Relaxed surfaces of ScPdPt6 (P4/mmm)

Miller indices refer to the conventional cell with roughly a = 4.0 Å, c = 8.1 Å. A slab's termination, or an adsorbate's site, needn't be the most stable one. Unless it was free, the lattice is the bulk crystal's, which may come from another functional.

A (112) slab (5 Pd, 30 Pt and 5 Sc atoms), relaxed in r2SCAN:
40
Lattice="5.5605 0 0 0 9.7499 0 0 0 24.0413" pbc="T T F"
Pd 0 3.299 7.43
Pt 1.375 5.74 7.442
Pt 4.185 5.74 7.442
Pt 0 8.144 7.414
Sc 2.78 8.213 7.396
Pt 1.381 0.871 7.543
Pt 4.18 0.871 7.543
Pt 2.78 3.324 7.556
Sc 0 6.579 9.646
Pt 2.78 6.572 9.711
Pt 1.398 9.011 9.739
Pt 4.163 9.011 9.739
Pt 0 1.728 9.828
Pd 2.78 1.703 9.775
Pt 1.385 4.137 9.792
Pt 4.176 4.137 9.792
Pd 0 0.118 12.021
Pt 2.78 0.118 12.021
Pt 0 4.993 12.021
Sc 2.78 4.993 12.021
Pt 1.388 7.421 11.963
Pt 4.173 7.421 11.963
Pt 1.388 2.565 12.078
Pt 4.173 2.565 12.078
Pt 1.385 5.849 14.249
Pt 4.176 5.849 14.249
Pt 0 8.258 14.213
Pt 1.398 0.975 14.303
Pt 4.163 0.975 14.303
Pt 2.78 3.414 14.331
Pd 2.78 8.283 14.267
Sc 0 3.407 14.395
Pt 2.78 6.662 16.485
Pt 1.381 9.115 16.498
Pt 4.18 9.115 16.498
Pt 0 1.842 16.627
Sc 2.78 1.773 16.645
Pt 1.375 4.246 16.599
Pt 4.185 4.246 16.599
Pd 0 6.687 16.612

A (001) slab (2 Pd, 12 Pt and 2 Sc atoms), relaxed in r2SCAN with the first 8 atoms held:
16
Lattice="3.9319 0 0 0 3.9319 0 0 0 28.91" pbc="T T F"
Pt 1.966 0 11.444
Pt 0 1.966 11.444
Pd 0 0 13.451
Pt 1.966 1.966 13.451
Pt 1.966 0 15.459
Pt 0 1.966 15.459
Sc 0 0 17.456
Pt 1.966 1.966 17.456
Pt 1.966 0 7.519
Pt 0 1.966 7.519
Sc 0 0 9.421
Pt 1.966 1.966 9.451
Pt 1.966 0 19.444
Pt 0 1.966 19.444
Pt 1.966 1.966 21.329
Pd 0 0 21.507

A (113) slab (12 Pd, 72 Pt and 12 Sc atoms), relaxed in r2SCAN:
96
Lattice="5.5605 0 0 0 23.1266 0 0 0 26.4538" pbc="T T F"
Pd 0 2.941 7.566
Pt 2.78 3.075 7.658
Pt 1.372 5.343 7.944
Pt 4.188 5.343 7.944
Pt 1.415 16.937 8.026
Pt 4.145 16.937 8.026
Pt 0 7.631 8.423
Sc 2.78 7.701 8.389
Sc 0 19.231 8.385
Pt 2.78 19.254 8.39
Pt 1.376 9.995 9.016
Pt 4.185 9.995 9.016
Pt 1.395 21.56 8.968
Pt 4.166 21.56 8.968
Pd 2.78 0.79 9.131
Pt 0 0.766 9.32
Pd 0 12.346 9.342
Pt 2.78 12.349 9.483
Pt 1.384 14.703 9.785
Pt 4.176 14.703 9.785
Pt 1.391 3.132 9.94
Pt 4.169 3.132 9.94
Sc 0 5.587 10.275
Pt 0 17.087 10.335
Sc 2.78 17.157 10.289
Pt 2.78 5.567 10.352
Pt 1.377 19.528 10.839
Pt 4.183 19.528 10.839
Pt 1.399 7.95 10.851
Pt 4.161 7.95 10.851
Pd 0 21.922 11.304
Pt 0 10.349 11.424
Pd 2.78 10.334 11.362
Pt 2.78 21.925 11.37
Pt 1.402 1.142 11.791
Pt 4.159 1.142 11.791
Pt 1.382 12.723 11.828
Pt 4.179 12.723 11.828
Sc 0 15.08 12.199
Pt 2.78 15.083 12.239
Sc 2.78 3.548 12.302
Pt 0 3.552 12.261
Pt 1.386 5.927 12.718
Pt 4.174 5.927 12.718
Pt 1.394 17.474 12.683
Pt 4.167 17.474 12.683
Pd 0 8.324 13.239
Pt 2.78 8.319 13.239
Pt 0 19.885 13.215
Pd 2.78 19.88 13.215
Pt 1.394 22.278 13.736
Pt 4.167 22.278 13.736
Pt 1.387 10.73 13.77
Pt 4.174 10.73 13.77
Sc 0 1.529 14.152
Pt 2.78 1.525 14.192
Pt 0 13.121 14.215
Sc 2.78 13.125 14.255
Pt 1.398 15.481 14.626
Pt 4.162 15.481 14.626
Pt 1.379 3.936 14.663
Pt 4.182 3.936 14.663
Pt 2.78 17.855 15.03
Pt 0 6.279 15.084
Pd 2.78 6.283 15.15
Pd 0 17.87 15.092
Pt 1.403 8.676 15.615
Pt 4.158 8.676 15.615
Pt 1.381 20.254 15.602
Pt 4.179 20.254 15.602
Pt 2.78 11.118 16.118
Pt 0 22.638 16.102
Sc 0 11.047 16.165
Sc 2.78 22.617 16.178
Pt 1.389 1.946 16.513
Pt 4.172 1.946 16.513
Pt 1.396 13.501 16.669
Pt 4.165 13.501 16.669
Pt 0 15.855 16.971
Pt 2.78 4.312 17.133
Pd 2.78 15.858 17.112
Pd 0 4.287 17.322
Pt 1.405 18.209 17.438
Pt 4.156 18.209 17.438
Pt 1.386 6.644 17.486
Pt 4.175 6.644 17.486
Pt 2.78 20.573 18.031
Pt 0 8.95 18.064
Sc 2.78 8.973 18.069
Sc 0 20.503 18.065
Pt 1.365 11.267 18.428
Pt 4.196 11.267 18.428
Pt 1.408 22.861 18.51
Pt 4.153 22.861 18.51
Pt 0 2.002 18.796
Pd 2.78 2.137 18.888

A (111) slab (8 Pd, 48 Pt and 8 Sc atoms), relaxed in r2SCAN:
64
Lattice="5.5605 0 0 0 16.9553 0 0 0 25.406" pbc="T T F"
Sc 2.78 15.956 7.583
Pt 0 15.886 7.687
Pt 1.387 5.037 8.207
Pt 4.174 5.037 8.207
Pt 1.382 13.646 8.211
Pt 4.178 13.646 8.211
Pd 2.78 2.778 8.595
Pt 0 2.734 8.787
Pd 0 11.371 8.776
Pt 2.78 11.418 8.904
Pt 1.402 0.528 9.364
Pt 4.158 0.528 9.364
Pt 1.405 9.126 9.451
Pt 4.156 9.126 9.451
Sc 2.78 6.697 9.845
Pt 0 6.788 9.8
Pt 2.78 15.142 10.148
Sc 0 15.095 10.171
Pt 1.396 4.256 10.711
Pt 4.165 4.256 10.711
Pt 1.394 12.815 10.895
Pt 4.167 12.815 10.895
Pd 0 1.879 11.396
Pt 2.78 1.899 11.372
Pt 0 10.494 11.457
Pd 2.78 10.467 11.452
Pt 1.393 8.071 11.936
Pt 4.168 8.071 11.936
Pt 1.402 16.536 12.116
Pt 4.159 16.536 12.116
Sc 0 5.763 12.512
Pt 2.78 5.742 12.572
Pt 0 14.22 12.834
Sc 2.78 14.199 12.894
Pt 1.378 3.426 13.29
Pt 4.182 3.426 13.29
Pt 1.388 11.892 13.47
Pt 4.173 11.892 13.47
Pt 2.78 9.468 13.949
Pt 0 1.108 14.034
Pd 2.78 1.128 14.01
Pd 0 9.495 13.954
Pt 1.387 7.147 14.511
Pt 4.174 7.147 14.511
Pt 1.384 15.706 14.695
Pt 4.176 15.706 14.695
Sc 2.78 4.867 15.235
Pt 0 4.821 15.258
Pt 2.78 13.174 15.606
Sc 0 13.265 15.561
Pt 1.378 2.479 16.042
Pt 4.182 2.479 16.042
Pt 1.375 10.836 15.955
Pt 4.185 10.836 15.955
Pt 0 8.544 16.502
Pt 2.78 0.273 16.619
Pd 2.78 8.591 16.63
Pd 0 0.229 16.811
Pt 1.398 6.316 17.195
Pt 4.162 6.316 17.195
Pt 1.393 14.925 17.199
Pt 4.167 14.925 17.199
Pt 2.78 4.077 17.719
Sc 0 4.006 17.823
